Relaxed structures from a DFT study of one Kr atom in amorphous sp²-bonded BN

They can include metastable forms, forms that only their symmetry keeps from distorting, and reference structures, such as a clean host or a free molecule. Many lattices were held, and may come from another functional. Learned potentials proposed many of the starting structures, and made any amorphous part.

A cell of the film with one added Kr (66 B, 1 Kr and 66 N atoms), relaxed in r2SCAN+rVV10:
133
Lattice="10.8452 0.2062 -0.0122 0.2051 10.6247 0.0853 -0.0116 0.0853 10.9186" pbc="T T T"
N 6.701 1.647 0.227
N 4.64 0.347 0.323
B 10.387 2.686 0.271
N 2.434 3.713 0.257
B 3.344 4.844 0.375
N 10.762 1.311 0.597
B 0.991 7.727 0.663
B 1.339 1.137 0.904
N 10.489 7.521 0.892
B 10.08 10.781 0.922
N 8.85 4.997 1.038
B 5.611 5.517 0.975
N 0.067 3.495 1.209
N 4.411 4.812 1.328
B 3.169 8.916 1.264
B 1.462 3.68 1.382
B 6.87 1.26 1.642
N 1.943 8.2 1.694
B 9.999 4.61 1.83
B 8.055 5.983 1.786
B 4.998 10.564 1.755
N 6.619 5.833 1.988
N 1.91 1.193 2.226
B 9.96 7.63 2.211
N 4.066 9.52 2.236
N 8.111 1.746 2.31
N 9.722 10.382 2.314
N 5.808 0.639 2.438
B 2.838 2.354 2.521
N 2.12 3.698 2.637
B 4.447 3.992 2.563
N 4.191 2.534 2.742
N 8.78 6.937 2.659
B 8.935 0.819 3.022
B 1.472 7.934 3.072
N 10.232 5.038 3.214
N 10.848 8.28 3.203
B 10.675 9.705 3.185
B 7.762 2.73 3.313
B 1.654 0.385 3.405
B 6.166 5.619 3.365
B 5.34 1.683 3.486
N 5.158 4.641 3.623
N 6.45 2.68 3.737
B 9.483 6.167 3.708
B 3.908 9.767 3.68
B 1.656 3.974 3.976
N 0.677 10.357 4.048
N 2.902 0.184 4.141
B 10.139 3.802 4.056
N 8.807 3.313 4.232
N 2.23 7.481 4.209
N 9.159 0.942 4.512
B 5.79 3.671 4.531
Kr 7.53 9.305 4.499
N 0.582 3.149 4.599
N 2.368 5.047 4.597
N 6.712 6.157 4.643
N 4.455 8.788 4.642
B 3.614 7.536 4.653
B 10.486 0.663 4.936
B 1.64 6.272 4.9
B 3.426 1.188 5.021
N 4.83 1.343 4.993
N 9.284 6.356 5.137
B 8.66 2.179 5.203
N 4.247 6.423 5.278
B 7.944 5.884 5.407
B 1.091 2.151 5.495
B 5.66 6.622 5.498
B 3.374 5.3 5.581
B 5.419 8.696 5.592
N 2.525 2.082 5.791
N 5.858 3.47 5.959
N 0.204 1.176 6.12
N 0.834 6.139 6.106
B 5.394 2.034 6.189
B 10.245 6.275 6.227
B 7.215 3.712 6.376
N 8.109 2.486 6.482
N 5.894 7.779 6.487
N 7.72 5.05 6.576
N 3.071 5.084 7.009
N 6.197 1.069 7.147
B 2.805 1.964 7.206
B 1.722 5.654 7.235
B 0.387 1.246 7.537
B 7.449 1.631 7.496
N 4.246 2.119 7.615
N 9.704 6.077 7.568
B 8.325 5.636 7.727
B 4.219 5.388 7.88
B 5.534 7.617 7.921
B 5.057 0.844 7.997
N 1.738 1.567 8.078
N 4.497 6.774 8.403
N 5.187 4.471 8.466
N 10.201 1.267 8.584
N 1.198 5.871 8.564
B 4.666 3.13 8.721
B 10.596 6.032 8.679
N 7.825 1.854 8.876
N 7.455 5.939 8.869
N 6.457 8.252 8.861
N 5.018 10.385 8.976
B 9.2 2.251 9.136
B 6.317 9.614 9.235
B 6.183 5.383 9.28
B 7.518 7.384 9.348
B 1.737 0.915 9.392
N 1.298 10.197 9.548
B 10.721 10.805 9.574
B 1.905 6.5 9.687
B 4.406 6.455 9.875
N 7.421 10.224 9.91
B 7.287 1.095 9.993
N 10.004 5.878 9.999
B 2.013 9.063 10.033
N 4.429 2.619 10.078
N 9.562 3.287 10.123
N 8.602 7.984 10.115
N 1.338 7.764 10.153
B 8.582 9.449 10.24
B 4.284 10.241 10.314
N 3.138 6.028 10.362
N 5.647 6.047 10.496
N 2.167 1.469 10.627
B 3.007 2.65 10.594
B 9.365 4.748 10.573
B 9.704 7.172 10.635
N 9.766 10.236 10.603
N 3.328 9.23 10.714
B 5.245 1.664 10.809

A cell of the film (66 B and 66 N atoms), relaxed in r2SCAN+rVV10:
132
Lattice="10.8452 0.2062 -0.0122 0.2051 10.6247 0.0853 -0.0116 0.0853 10.9186" pbc="T T T"
N 6.705 1.641 0.237
N 2.449 3.729 0.242
N 4.643 0.352 0.315
B 10.395 2.669 0.265
B 3.373 4.85 0.349
N 10.761 1.294 0.614
B 1.015 7.708 0.64
B 1.341 1.14 0.902
B 5.641 5.52 0.95
N 10.516 7.503 0.876
B 10.08 10.76 0.935
N 8.869 4.994 1.01
N 0.082 3.483 1.193
B 3.176 8.914 1.239
N 4.438 4.817 1.306
B 1.474 3.688 1.367
B 6.872 1.229 1.649
N 1.964 8.183 1.667
B 4.999 10.558 1.745
B 10.003 4.59 1.814
B 8.081 5.987 1.761
N 6.646 5.838 1.961
N 1.918 1.206 2.219
B 9.988 7.621 2.197
N 4.054 9.526 2.213
N 8.115 1.684 2.318
N 9.701 10.319 2.314
N 5.809 0.609 2.447
B 2.852 2.365 2.509
B 4.482 3.995 2.543
N 2.132 3.708 2.623
N 8.806 6.934 2.641
N 4.208 2.539 2.729
B 1.504 7.929 3.047
B 8.879 0.714 3.05
N 10.215 5.004 3.201
N 10.885 8.258 3.191
B 10.678 9.677 3.182
B 7.785 2.681 3.312
B 6.203 5.628 3.34
B 1.647 0.397 3.395
B 5.351 1.672 3.48
N 5.202 4.644 3.603
B 3.907 9.791 3.649
N 6.467 2.664 3.725
B 9.5 6.155 3.687
B 1.685 3.983 3.968
N 0.664 10.368 4.028
N 2.896 0.191 4.129
B 10.154 3.771 4.051
N 8.846 3.233 4.232
N 2.276 7.502 4.187
N 9.085 0.819 4.549
B 5.818 3.665 4.512
N 0.61 3.16 4.598
N 2.415 5.065 4.567
N 6.758 6.191 4.606
B 3.661 7.562 4.614
N 4.498 8.829 4.594
B 10.454 0.628 4.93
B 1.685 6.287 4.876
B 3.429 1.187 5.015
N 4.834 1.337 4.988
N 9.319 6.358 5.117
B 8.658 2.111 5.214
N 4.3 6.461 5.251
B 7.978 5.896 5.383
B 5.715 6.68 5.442
B 1.096 2.146 5.483
B 3.426 5.326 5.545
B 5.383 8.762 5.604
N 2.528 2.071 5.788
N 5.877 3.465 5.941
N 0.186 1.179 6.094
N 0.873 6.143 6.077
B 5.407 2.031 6.178
B 10.283 6.271 6.201
B 7.238 3.706 6.359
N 5.95 7.858 6.435
N 8.119 2.473 6.488
N 7.745 5.049 6.543
N 3.119 5.101 6.971
N 6.199 1.069 7.14
B 2.806 1.957 7.202
B 1.764 5.657 7.204
B 0.377 1.236 7.519
B 7.45 1.625 7.5
N 9.743 6.061 7.541
N 4.246 2.118 7.613
B 8.361 5.626 7.696
B 4.27 5.388 7.843
B 5.592 7.638 7.884
B 5.063 0.843 7.991
N 1.729 1.556 8.063
N 5.218 4.462 8.447
N 4.562 6.777 8.353
N 1.235 5.861 8.535
N 10.199 1.249 8.573
B 4.678 3.129 8.713
B 10.633 6.019 8.654
N 7.491 5.933 8.839
N 6.503 8.257 8.833
N 7.824 1.842 8.881
N 5.038 10.38 8.969
B 9.203 2.236 9.131
B 6.343 9.612 9.228
B 6.221 5.375 9.255
B 7.553 7.377 9.327
B 1.73 0.915 9.384
N 1.303 10.191 9.544
B 10.726 10.793 9.571
B 1.941 6.495 9.656
B 4.453 6.456 9.833
N 7.434 10.213 9.927
B 7.293 1.085 10.006
N 10.039 5.866 9.974
B 2.027 9.057 10.015
N 4.437 2.624 10.073
N 9.579 3.272 10.11
N 1.363 7.75 10.128
N 8.628 7.971 10.105
B 8.597 9.436 10.244
N 3.184 6.027 10.316
B 4.298 10.241 10.302
N 5.687 6.046 10.468
N 2.159 1.482 10.616
B 3.01 2.657 10.582
B 9.393 4.74 10.551
B 9.733 7.157 10.618
N 9.778 10.225 10.606
N 3.344 9.227 10.692
B 5.251 1.669 10.808

A cell of the film with one added Kr (66 B, 1 Kr and 66 N atoms), relaxed in r2SCAN+rVV10:
133
Lattice="11.0227 0.1181 -0.1076 0.1156 10.664 0.1568 -0.1071 0.159 11.0106" pbc="T T T"
N 5.831 4.489 0.104
B 5.734 10.055 0.139
N 8.457 4.009 0.319
B 9.553 4.974 0.314
B 2.392 0.995 0.443
N 10.789 2.913 0.377
B 9.24 2.786 0.467
N 3.33 4.389 0.549
N 8.203 7.707 0.544
N 8.64 1.459 0.612
B 7.11 4.547 0.81
B 4.638 4.986 0.824
N 2.138 2.306 0.979
B 10.249 9.404 1.04
B 7.778 9.011 1.074
N 6.371 9.388 1.247
B 3.54 9.58 1.223
B 0.729 2.168 1.365
N 8.882 9.797 1.384
B 2.75 3.507 1.532
N 9.695 5.823 1.511
B 8.809 7.034 1.631
N 2.508 10.536 1.576
B 8.852 0.487 1.698
N 4.796 6.065 1.718
N 4.106 8.436 1.939
N 7.154 5.321 2.015
B 5.563 8.519 2.073
N 0.343 9.458 2.051
B 6.107 6.292 2.244
B 1.176 10.619 2.195
B 3.806 7.02 2.252
N 0.466 1.258 2.441
B 10.95 5.883 2.383
Kr 5.656 1.826 2.492
B 8.471 5.579 2.728
N 0.497 7.034 2.818
B 11.048 8.558 2.901
N 2.687 3.714 3.008
N 8.614 7.085 3.036
N 6.243 7.57 2.972
N 9.288 0.553 3.087
N 0.234 4.432 3.057
B 10.358 1.521 3.253
N 2.927 6.559 3.282
B 10.064 3.9 3.528
B 1.451 3.858 3.708
N 8.828 4.573 3.719
B 1.691 7.153 3.655
B 7.504 7.653 3.716
B 3.659 3.732 4.096
N 10.244 2.597 4.21
N 10.449 8.982 4.167
B 9.538 10.106 4.269
B 3.741 6.147 4.431
N 4.45 4.894 4.492
N 1.542 7.861 4.881
N 3.555 2.702 5.145
B 8.686 4.858 5.146
N 7.577 7.995 5.146
N 1.326 3.529 5.172
B 0.178 8.174 5.301
B 0.028 2.997 5.427
N 8.771 10.222 5.509
B 5.312 4.647 5.642
N 3.722 7.001 5.592
N 9.224 6.132 5.671
B 4.775 2.284 5.752
N 5.818 3.271 5.764
B 7.664 9.329 5.759
B 2.575 7.807 5.868
B 7.157 2.858 6.002
B 2.471 3.056 6.016
N 8.157 3.896 6.059
B 8.078 6.999 6.059
N 7.39 1.448 6.239
B 8.645 0.714 6.265
N 4.896 0.954 6.341
B 6.268 0.507 6.36
N 10.945 7.837 6.535
N 10.477 3.182 6.636
N 5.551 5.697 6.604
B 4.752 6.916 6.581
B 10.237 6.535 6.653
N 6.661 9.762 6.696
B 9.195 3.658 7.043
N 2.351 8.418 7.191
N 9.744 0.859 7.261
B 10.657 1.969 7.414
N 7.515 6.797 7.442
N 2.655 3.063 7.484
N 4.836 8.097 7.485
B 6.611 5.657 7.633
B 1.001 8.083 7.632
B 4.336 0.724 7.684
B 6.122 8.797 7.679
B 3.652 8.894 7.75
N 10.494 5.91 7.928
B 3.908 3.083 8.337
N 3.84 10.236 8.432
N 0.665 1.897 8.474
B 1.584 3.034 8.512
N 8.986 3.882 8.46
N 4.704 1.885 8.592
B 7.91 7.617 8.598
N 6.579 4.683 8.75
B 9.853 10.859 8.723
B 9.896 4.942 8.807
B 10.476 7.051 8.84
N 7.026 8.741 8.869
B 7.613 3.687 8.991
N 0.536 7.922 9.016
B 0.997 0.761 9.255
B 5.952 1.654 9.318
N 4.076 4.207 9.253
N 9.125 7.412 9.321
B 7.417 10.051 9.402
N 0.135 10.392 9.444
N 7.168 2.379 9.489
N 8.619 10.751 9.472
N 1.577 3.844 9.716
B 5.444 4.484 9.695
B 0.147 8.994 9.882
B 3.464 10.579 9.859
N 6.339 0.316 10.019
N 2.233 0.723 10.042
B 2.922 4.241 10.165
N 10.399 5.154 10.218
B 7.858 1.224 10.251
B 0.291 3.914 10.533
B 9.174 8.031 10.581
N 10.345 8.757 10.907
N 4.219 10.136 11.02

A cell of the film with one added Kr (66 B, 1 Kr and 66 N atoms), relaxed in r2SCAN+rVV10:
133
Lattice="11.0227 0.1181 -0.1076 0.1156 10.664 0.1568 -0.1071 0.159 11.0106" pbc="T T T"
N 5.81 4.468 0.117
B 5.709 10.054 0.164
N 8.436 4.003 0.333
B 9.523 4.976 0.322
B 2.372 0.986 0.444
N 10.762 2.905 0.36
B 9.216 2.778 0.477
N 8.609 1.455 0.646
N 3.306 4.388 0.55
N 8.155 7.719 0.573
B 7.088 4.533 0.827
B 4.617 4.982 0.825
N 2.118 2.301 0.971
B 7.743 9.022 1.114
B 10.216 9.403 1.075
B 3.514 9.573 1.229
B 0.704 2.165 1.345
N 6.339 9.414 1.293
N 8.852 9.796 1.427
B 2.733 3.5 1.53
N 9.666 5.829 1.515
B 8.773 7.036 1.649
N 2.484 10.531 1.58
B 8.829 0.487 1.74
N 4.777 6.07 1.706
N 7.129 5.311 2.03
N 4.079 8.437 1.957
B 5.533 8.527 2.103
N 0.318 9.452 2.079
B 6.084 6.289 2.248
B 1.148 10.616 2.194
B 3.785 7.017 2.251
N 0.429 1.258 2.413
B 10.932 5.881 2.372
B 8.45 5.573 2.739
N 0.487 7.023 2.81
B 11.038 8.539 2.92
N 2.686 3.703 3.01
N 0.231 4.43 3.038
N 6.216 7.564 2.985
N 9.287 0.538 3.127
N 8.585 7.076 3.054
B 10.35 1.518 3.261
N 2.917 6.55 3.289
B 10.067 3.901 3.522
B 1.448 3.871 3.708
N 8.828 4.569 3.723
B 1.666 7.097 3.676
B 7.474 7.642 3.734
B 3.666 3.75 4.091
N 10.262 2.606 4.208
N 10.437 8.941 4.19
B 9.535 10.079 4.299
B 3.747 6.137 4.426
N 4.486 4.901 4.455
N 1.484 7.713 4.943
N 3.556 2.756 5.169
N 1.321 3.576 5.179
B 8.688 4.85 5.151
N 7.546 7.981 5.165
Kr 1.703 0.216 5.292
B 0.136 8.109 5.334
B 0.032 3.01 5.433
N 8.764 10.193 5.538
B 5.337 4.641 5.612
N 3.708 6.96 5.608
N 5.838 3.261 5.723
N 9.211 6.129 5.683
B 4.774 2.297 5.753
B 7.643 9.315 5.778
B 2.53 7.701 5.921
B 7.168 2.843 5.987
B 2.464 3.106 6.029
N 8.169 3.878 6.061
B 8.06 6.987 6.074
N 7.383 1.434 6.241
B 8.632 0.692 6.286
N 4.882 0.966 6.347
B 6.252 0.505 6.363
N 10.483 3.167 6.646
N 5.561 5.676 6.594
B 4.751 6.888 6.584
N 10.894 7.839 6.59
B 10.202 6.529 6.689
N 6.631 9.759 6.703
B 9.196 3.636 7.052
N 2.33 8.324 7.244
N 9.722 0.85 7.287
B 10.644 1.952 7.427
N 2.634 3.062 7.494
N 7.509 6.776 7.461
N 4.826 8.069 7.488
B 6.607 5.637 7.64
B 4.316 0.71 7.686
B 0.965 8.043 7.683
B 6.1 8.792 7.687
B 3.632 8.847 7.766
N 10.458 5.894 7.953
B 3.888 3.07 8.347
N 3.819 10.211 8.426
N 0.65 1.878 8.489
B 1.561 3.024 8.52
N 8.972 3.85 8.47
N 4.68 1.867 8.603
B 7.888 7.602 8.619
B 9.833 10.844 8.747
N 6.564 4.661 8.758
B 9.866 4.92 8.819
B 10.447 7.011 8.901
N 7.005 8.732 8.873
B 7.595 3.663 8.997
N 0.507 7.887 9.071
B 0.979 0.74 9.265
B 5.93 1.637 9.332
N 4.059 4.195 9.261
N 9.089 7.392 9.362
B 7.396 10.038 9.419
N 7.145 2.361 9.505
N 0.117 10.369 9.457
N 8.6 10.736 9.498
N 1.551 3.845 9.717
B 5.428 4.466 9.706
B 0.117 8.975 9.914
B 3.445 10.558 9.859
N 6.32 0.304 10.04
N 2.218 0.706 10.044
B 2.899 4.238 10.166
N 10.372 5.158 10.228
B 7.83 1.208 10.279
B 0.265 3.914 10.531
B 9.13 8.035 10.611
N 10.302 8.761 10.937
N 4.197 10.117 11.024

A cell of the film with one added Kr (66 B, 1 Kr and 66 N atoms), relaxed in r2SCAN+rVV10:
133
Lattice="11.0227 0.1181 -0.1076 0.1156 10.664 0.1568 -0.1071 0.159 11.0106" pbc="T T T"
N 5.849 4.515 0.094
B 5.721 10.071 0.172
N 10.818 2.988 0.317
N 8.501 4.096 0.295
B 9.574 5.092 0.283
B 2.387 0.985 0.402
B 9.27 2.867 0.435
N 3.343 4.415 0.524
N 8.676 1.537 0.595
N 8.171 7.769 0.63
B 7.135 4.595 0.792
B 4.653 5.015 0.807
N 2.168 2.314 0.911
B 10.243 9.427 0.998
B 7.765 9.082 1.121
B 3.529 9.588 1.232
B 0.754 2.206 1.292
N 6.358 9.46 1.316
N 8.887 9.866 1.344
B 2.769 3.512 1.494
N 9.732 5.916 1.497
N 2.488 10.54 1.555
B 8.888 0.551 1.669
N 4.81 6.096 1.699
B 8.801 7.085 1.687
N 7.166 5.352 2.009
N 4.104 8.463 1.97
B 5.556 8.563 2.12
N 0.308 9.476 2.055
B 6.117 6.325 2.235
B 1.161 10.639 2.161
B 3.819 7.04 2.25
N 0.478 1.306 2.369
B 10.965 5.948 2.405
B 8.46 5.606 2.751
N 0.506 7.091 2.912
N 9.351 0.582 3.04
N 2.694 3.714 2.969
N 0.246 4.481 3.039
N 6.246 7.589 2.986
B 11.045 8.626 2.966
N 8.615 7.092 3.095
B 10.399 1.562 3.211
N 2.939 6.563 3.27
B 10.084 3.929 3.505
B 1.466 3.896 3.68
N 8.835 4.577 3.705
B 1.754 7.255 3.652
B 7.49 7.662 3.757
B 3.655 3.729 4.07
N 10.284 2.627 4.183
N 10.491 9.04 4.266
B 9.527 10.157 4.253
B 3.771 6.161 4.409
N 4.442 4.889 4.478
N 1.711 8.091 4.816
N 3.54 2.686 5.104
N 1.348 3.585 5.148
B 8.659 4.853 5.133
N 7.553 8.026 5.182
B 0.331 8.127 5.302
N 8.585 10.382 5.341
B 0.051 3.047 5.405
B 5.301 4.641 5.626
N 3.808 7.036 5.555
B 4.743 2.271 5.742
N 9.172 6.126 5.685
B 7.544 9.408 5.696
N 5.778 3.267 5.766
B 2.689 7.872 5.84
B 7.108 2.87 6.037
B 2.477 3.07 5.988
N 8.142 3.873 6.047
B 8.055 7.012 6.111
B 8.583 0.797 6.207
N 7.316 1.479 6.337
B 6.219 0.524 6.428
N 4.844 0.948 6.351
N 0.248 7.309 6.508
N 10.502 3.245 6.611
N 5.582 5.685 6.579
B 10.306 6.365 6.609
B 4.807 6.913 6.572
N 6.639 9.778 6.749
B 9.184 3.621 7.017
N 9.704 0.963 7.213
N 2.424 8.322 7.235
B 10.652 2.018 7.379
Kr 9.478 8.962 7.393
N 2.666 3.057 7.46
N 7.503 6.778 7.509
N 4.891 8.058 7.52
B 6.614 5.636 7.634
B 4.311 0.703 7.701
B 1.137 7.793 7.651
B 6.166 8.778 7.741
B 3.704 8.841 7.791
N 10.447 5.786 7.917
B 3.916 3.068 8.326
N 3.857 10.194 8.449
N 0.66 1.893 8.454
B 1.593 3.027 8.487
N 8.964 3.771 8.456
N 4.685 1.86 8.61
N 6.576 4.651 8.732
B 7.891 7.516 8.74
B 9.838 10.89 8.682
B 9.851 4.836 8.764
B 7.582 3.645 8.977
N 0.548 7.732 9.034
N 7.05 8.719 8.952
B 10.515 6.734 9.059
B 0.988 0.717 9.195
N 4.095 4.197 9.237
N 0.148 10.317 9.323
B 5.928 1.629 9.351
N 7.122 2.383 9.53
N 9.063 7.171 9.512
B 7.434 10.064 9.457
N 8.617 10.828 9.482
N 1.6 3.871 9.676
B 5.456 4.475 9.688
B 0.153 8.901 9.808
B 3.456 10.543 9.861
N 6.321 0.3 10.038
N 2.209 0.681 10.011
B 2.945 4.255 10.138
N 10.444 5.244 10.155
B 7.885 1.276 10.256
B 0.335 3.968 10.48
B 9.143 7.984 10.65
N 10.313 8.775 10.852
N 4.208 10.13 11.035

A cell of the film with one added Kr (66 B, 1 Kr and 66 N atoms), relaxed in r2SCAN+rVV10:
133
Lattice="10.7095 0.0371 0.2202 0.0365 11.1966 -0.1122 0.2202 -0.1127 10.8775" pbc="T T T"
N 2.173 4.193 0.052
B 9.729 2.704 0.349
N 5.984 3.154 0.253
N 4.536 5.157 0.263
N 2.731 6.949 0.305
N 6.783 0.783 0.383
N 3.993 1.624 0.355
B 9.377 7.598 0.401
B 7.108 2.222 0.523
B 3.366 8.198 0.593
N 10.388 1.416 0.664
B 5.804 4.517 0.683
N 8.335 2.879 0.823
B 9.863 9.839 0.831
N 5.765 9.745 0.903
B 3.562 5.958 1.001
N 8.479 6.789 1.229
N 10.287 8.493 1.166
B 2.102 3.559 1.326
B 6.563 10.963 1.266
B 0.628 1.567 1.45
B 3.738 1.961 1.743
N 6.804 4.966 1.744
N 0.835 3.004 1.838
B 7.176 6.475 1.771
B 5.471 8.583 1.772
B 8.188 3.908 1.859
N 4.069 8.212 1.868
N 9.465 4.628 1.978
B 9.497 6.018 2.011
N 9.662 10.637 2.049
N 3.37 3.367 2.057
N 1.184 0.475 2.245
N 3.553 5.813 2.447
N 6.344 7.499 2.426
B 10.77 8.073 2.543
B 10.585 3.98 2.624
N 7.214 11.104 2.577
N 3.643 1.027 2.825
B 3.974 4.427 2.772
N 10.523 6.681 2.79
B 8.443 10.378 2.779
B 3.633 7.18 2.867
B 10.706 11.087 2.881
B 6.45 4.131 3.046
B 2.389 0.38 3.08
N 7.616 3.382 3.277
N 0.964 8.632 3.357
N 5.157 4.081 3.61
N 0.113 4.477 3.713
B 0.3 5.91 3.729
B 5.919 7.66 3.831
B 6.782 0.531 3.92
N 8.535 9.526 3.95
B 1.097 9.975 3.949
B 4.373 1.271 4.088
N 2.346 10.723 4.129
N 3.148 7.629 4.183
B 1.715 7.652 4.184
N 6.082 9.057 4.239
N 5.416 0.306 4.43
B 8.135 2.639 4.429
N 10.621 10.848 4.352
B 7.455 8.962 4.696
B 5.198 10.097 4.705
N 7.795 1.285 4.784
N 1.055 6.527 4.821
N 5.299 6.779 4.795
B 9.399 10.261 4.826
B 4.687 3.608 4.934
N 3.991 2.354 5.026
B 10.369 4.073 5.198
B 4.021 7.333 5.235
B 3.06 10.847 5.379
N 8.979 3.427 5.465
B 5.784 5.658 5.505
N 4.107 9.887 5.599
N 7.249 5.673 5.694
B 1.443 5.586 5.905
N 0.52 4.489 6.024
N 4.804 4.588 6.013
N 7.802 8.304 5.983
B 7.983 4.504 6.146
N 8.781 10.567 6.133
B 8.221 0.739 6.151
B 3.292 2.011 6.258
B 7.76 6.926 6.429
N 2.89 0.637 6.543
N 3.757 7.707 6.628
B 3.552 4.467 6.806
B 3.784 9.129 6.77
B 8.405 9.333 6.848
N 2.545 5.598 6.928
B 8.996 2.895 7.101
N 8.265 1.609 7.28
N 3.196 3.064 7.259
N 8.185 4.16 7.486
B 2.938 6.933 7.485
B 10.795 4.244 7.572
N 8.393 6.679 7.699
N 10.363 2.917 7.774
B 3.172 0.087 7.875
B 8.84 5.342 7.956
N 3.298 9.812 7.96
N 8.803 9.028 8.231
N 10.218 5.31 8.37
B 8.494 0.987 8.544
B 3.505 2.496 8.555
B 8.949 7.662 8.607
N 2.626 7.523 8.803
N 3.399 1.068 8.904
N 7.715 11.041 8.857
B 10.299 2.611 9.148
B 3.214 8.874 9.1
Kr 5.926 7.136 9.242
B 8.775 10.054 9.236
B 10.576 6.174 9.404
N 9.543 1.378 9.452
N 4.296 3.308 9.464
N 5.31 10.858 9.694
N 9.677 7.256 9.816
N 1.094 5.762 9.857
B 2.211 6.695 9.947
B 6.657 0.102 9.957
B 4.199 0.643 10.04
N 10.724 3.43 10.275
B 1.106 4.383 10.255
B 3.784 4.26 10.384
N 9.637 10.293 10.425
N 3.759 9.114 10.464
B 9.926 0.517 10.563
B 4.95 2.598 10.58
B 5.014 9.849 10.669

A cell of the film with one added Kr (66 B, 1 Kr and 66 N atoms), relaxed in r2SCAN+rVV10:
133
Lattice="10.7095 0.0371 0.2202 0.0365 11.1966 -0.1122 0.2202 -0.1127 10.8775" pbc="T T T"
N 2.167 4.289 0.03
N 4.5 5.305 0.063
N 5.898 3.225 0.178
N 3.964 1.604 0.279
N 2.653 7.031 0.34
N 6.736 0.865 0.44
B 6.993 2.32 0.503
B 9.315 7.535 0.469
B 9.756 3.09 0.57
B 5.71 4.612 0.607
B 3.462 8.187 0.575
N 10.3 1.654 0.845
N 8.217 2.972 0.827
B 3.525 5.991 0.922
N 5.877 9.758 0.882
B 9.806 9.861 0.889
N 8.551 6.466 1.188
N 10.118 8.462 1.243
B 2.259 3.558 1.26
B 6.599 11.01 1.297
B 0.683 1.574 1.499
B 3.791 1.932 1.673
N 6.506 5.079 1.748
B 5.608 8.576 1.732
N 9.767 4.215 1.836
B 7.181 6.396 1.751
N 4.214 8.163 1.824
N 3.58 3.383 1.891
B 9.61 5.721 1.867
N 1.168 2.909 1.985
B 8.396 3.57 2.059
N 9.638 10.636 2.113
N 1.175 0.392 2.206
N 3.604 5.786 2.371
N 6.558 7.585 2.396
B 0.131 3.744 2.496
B 10.701 7.951 2.534
N 7.227 11.139 2.625
B 4.082 4.43 2.693
N 10.562 6.483 2.681
N 3.619 1.024 2.772
B 3.716 7.145 2.821
B 8.433 10.384 2.86
B 10.703 11.066 2.911
B 2.395 0.306 3.014
B 6.454 4.19 2.974
N 7.664 3.472 3.321
N 0.896 8.542 3.321
N 5.2 4.047 3.604
B 0.334 5.775 3.666
B 6.004 7.679 3.764
B 1.074 9.902 3.916
B 6.763 0.568 3.957
B 4.345 1.267 4.04
N 10.786 4.385 3.996
B 1.716 7.578 4.095
N 3.146 7.607 4.107
N 8.53 9.559 4.051
N 2.352 10.632 4.05
N 6.11 9.057 4.239
N 5.384 0.306 4.405
N 10.64 10.825 4.394
B 8.091 2.704 4.53
N 5.307 6.757 4.64
N 1.092 6.43 4.712
B 5.196 10.081 4.655
B 7.447 8.986 4.78
N 7.743 1.348 4.851
B 4.675 3.596 4.896
B 9.4 10.292 4.914
N 3.963 2.351 4.969
B 4.044 7.322 5.14
B 10.278 4.104 5.283
B 3.059 10.784 5.31
B 5.748 5.67 5.446
N 4.104 9.822 5.522
N 8.888 3.499 5.567
N 7.179 5.737 5.784
B 1.415 5.585 5.89
N 4.761 4.597 5.958
N 0.395 4.603 6.088
N 7.727 8.356 6.101
B 8.191 0.792 6.231
B 3.276 1.981 6.196
N 8.756 10.616 6.219
B 7.885 4.568 6.258
N 2.926 0.581 6.472
B 7.587 6.989 6.584
N 3.856 7.643 6.565
B 3.889 9.07 6.716
B 3.518 4.448 6.755
Kr 0.688 8.975 6.794
N 2.53 5.587 6.903
B 8.312 9.402 6.963
N 3.161 3.035 7.191
B 8.925 2.974 7.188
N 8.255 1.665 7.349
B 3.024 6.892 7.44
N 8.065 4.208 7.592
B 10.663 4.373 7.636
B 3.275 0.039 7.801
N 10.292 3.033 7.843
N 8.069 6.733 7.931
N 3.478 9.767 7.919
B 8.648 5.415 8.101
N 10.057 5.439 8.41
N 8.655 9.086 8.365
B 3.474 2.478 8.49
B 8.534 1.068 8.623
N 3.454 1.036 8.82
N 2.772 7.486 8.772
B 8.726 7.721 8.761
N 7.712 -0.048 9.051
B 3.398 8.822 9.056
B 10.275 2.704 9.217
B 8.775 10.15 9.341
N 4.211 3.315 9.412
B 10.496 6.286 9.427
N 9.568 1.465 9.523
N 5.359 10.873 9.683
N 1.058 5.876 9.824
B 2.221 6.767 9.929
N 9.589 7.339 9.888
B 6.666 0.179 9.999
B 4.223 0.628 9.98
B 1.101 4.496 10.234
N 10.726 3.555 10.287
B 3.757 4.354 10.269
N 3.937 9.041 10.413
B 4.876 2.627 10.519
N 9.661 10.419 10.514
B 5.137 9.835 10.639
B 9.893 0.701 10.712
